Relaxed surfaces of HfGe2 (Cmcm)

Miller indices refer to the conventional cell with roughly a = 3.8 Å, b = 15.0 Å, c = 3.8 Å. A slab's termination, or an adsorbate's site, needn't be the most stable one. Unless it was free, the lattice is the bulk crystal's, which may come from another functional.

A (021) slab (12 Ge and 6 Hf atoms), relaxed in RPBE:
18
Lattice="3.8666 0 0 1.9333 8.4547 0 0 0 24.3536" pbc="T T F"
Ge 3.867 5.862 7.559
Ge 3.867 1.994 7.755
Hf 1.933 7.682 8.694
Hf 1.933 4.121 8.919
Ge 1.933 1.27 9.419
Ge 3.867 6.161 10.063
Ge 3.867 3.687 10.868
Ge 3.867 0.326 11.333
Hf 1.933 5.991 12.054
Hf 1.933 2.289 12.3
Ge 3.867 7.954 13.02
Ge 3.867 4.594 13.486
Ge 3.867 2.119 14.291
Ge 1.933 7.01 14.935
Hf 1.933 4.159 15.435
Hf 1.933 0.598 15.659
Ge 3.867 6.286 16.599
Ge 3.867 2.418 16.795

A (021) slab with O added as an adsorbate (24 Ge, 12 Hf and 1 O atoms), relaxed in RPBE with the first 24 atoms held:
37
Lattice="7.7332 0 0 1.9333 8.4547 0 0 0 24.3536" pbc="T T F"
Ge 3.867 5.862 6.309
Ge 7.733 5.862 6.309
Ge 3.867 1.994 6.505
Ge 7.733 1.994 6.505
Hf 1.933 7.682 7.444
Hf 5.8 7.682 7.444
Hf 1.933 4.121 7.669
Hf 5.8 4.121 7.669
Ge 1.933 1.27 8.169
Ge 5.8 1.27 8.169
Ge 3.867 6.161 8.813
Ge 7.733 6.161 8.813
Ge 3.867 3.687 9.618
Ge 7.733 3.687 9.618
Ge 3.867 0.326 10.083
Ge 7.733 0.326 10.083
Hf 1.933 5.991 10.804
Hf 5.8 5.991 10.804
Hf 1.933 2.289 11.05
Hf 5.8 2.289 11.05
Ge 3.867 7.954 11.77
Ge 7.733 7.954 11.77
Ge 3.867 4.594 12.236
Ge 7.733 4.594 12.236
Ge 7.733 2.025 13.061
Ge 3.864 2.182 13.095
Ge 5.791 6.919 13.58
Ge 1.946 7.006 13.731
Hf 1.85 4.147 14.147
Hf 5.888 4.114 14.147
Hf 2.16 0.568 14.542
Hf 5.558 0.565 14.567
Ge 3.893 6.16 15.331
Ge 7.713 6.218 15.307
Ge 7.738 2.275 15.554
O 3.851 0.821 15.778
Ge 3.862 2.91 15.781

A (021) slab with O added as an adsorbate (24 Ge, 12 Hf and 1 O atoms), relaxed in RPBE with the first 24 atoms held:
37
Lattice="7.7332 0 0 1.9333 8.4547 0 0 0 24.3536" pbc="T T F"
Ge 3.867 5.862 6.309
Ge 7.733 5.862 6.309
Ge 3.867 1.994 6.505
Ge 7.733 1.994 6.505
Hf 1.933 7.682 7.444
Hf 5.8 7.682 7.444
Hf 1.933 4.121 7.669
Hf 5.8 4.121 7.669
Ge 1.933 1.27 8.169
Ge 5.8 1.27 8.169
Ge 3.867 6.161 8.813
Ge 7.733 6.161 8.813
Ge 3.867 3.687 9.618
Ge 7.733 3.687 9.618
Ge 3.867 0.326 10.083
Ge 7.733 0.326 10.083
Hf 1.933 5.991 10.804
Hf 5.8 5.991 10.804
Hf 1.933 2.289 11.05
Hf 5.8 2.289 11.05
Ge 3.867 7.954 11.77
Ge 7.733 7.954 11.77
Ge 3.867 4.594 12.236
Ge 7.733 4.594 12.236
Ge 3.891 2.099 13.055
Ge 7.704 2.116 13.062
Ge 1.952 7.012 13.603
Ge 5.781 6.998 13.6
Hf 5.763 4.124 14.199
Hf 1.966 4.163 14.156
Hf 1.937 0.606 14.399
Hf 5.793 0.453 14.653
Ge 7.735 5.991 15.295
Ge 3.866 6.279 15.33
Ge 3.846 2.413 15.564
Ge 7.757 2.39 15.569
O 7.729 7.659 16.161

A (021) slab (24 Ge and 12 Hf atoms), relaxed in RPBE with the first 24 atoms held:
36
Lattice="7.7332 0 0 1.9333 8.4547 0 0 0 24.3536" pbc="T T F"
Ge 3.867 5.862 6.309
Ge 7.733 5.862 6.309
Ge 3.867 1.994 6.505
Ge 7.733 1.994 6.505
Hf 1.933 7.682 7.444
Hf 5.8 7.682 7.444
Hf 1.933 4.121 7.669
Hf 5.8 4.121 7.669
Ge 1.933 1.27 8.169
Ge 5.8 1.27 8.169
Ge 3.867 6.161 8.813
Ge 7.733 6.161 8.813
Ge 3.867 3.687 9.618
Ge 7.733 3.687 9.618
Ge 3.867 0.326 10.083
Ge 7.733 0.326 10.083
Hf 1.933 5.991 10.804
Hf 5.8 5.991 10.804
Hf 1.933 2.289 11.05
Hf 5.8 2.289 11.05
Ge 3.867 7.954 11.77
Ge 7.733 7.954 11.77
Ge 3.867 4.594 12.236
Ge 7.733 4.594 12.236
Ge 3.865 2.121 13.04
Ge 7.731 2.121 13.041
Ge 1.93 7.011 13.687
Ge 5.796 7.01 13.683
Hf 1.93 4.16 14.18
Hf 5.799 4.16 14.18
Hf 1.932 0.6 14.408
Hf 5.796 0.599 14.408
Ge 3.867 6.285 15.349
Ge 7.73 6.286 15.348
Ge 3.869 2.418 15.544
Ge 7.735 2.417 15.547
